Relaxed point defects in Nb3Be2 (P4/mbm)

Each is one defect in a periodic cell, named by the atoms that it adds and removes. Nearby atoms may have rearranged, and its site needn't be the most stable one. Unless it was free, the lattice is the bulk crystal's, which may come from another functional.

One interstitial O atom (Be8Nb12O), relaxed in r2SCAN with the lattice free:
21
Lattice="0 0.0001 -6.9442 -6.4746 -0.0001 10.4163 0 6.4747 -10.4162" pbc="T T T"
Nb -2.148 5.262 -10.417
Be -0.741 3.935 -8.75
Be -3.943 5.691 -8.612
Nb -1.169 2.141 -6.945
Nb -1.99 5.313 -6.945
Nb -6.457 6.449 -5.483
Be -3.943 5.691 -5.278
Nb -3.219 3.212 -5.209
Be -0.741 3.935 -5.14
Nb -1.119 1.982 -3.473
Nb -5.32 4.442 -3.473
O -6.457 6.449 -3.473
Be -2.496 0.733 -1.668
Nb -3.219 3.212 -1.737
Nb -6.457 6.449 -1.463
Nb -4.449 1.111 -0.001
Nb -5.269 4.283 -0.001
Be -2.496 0.733 1.666
Be -5.698 2.489 1.804
Nb -4.291 1.162 3.471
Be -5.698 2.489 5.138
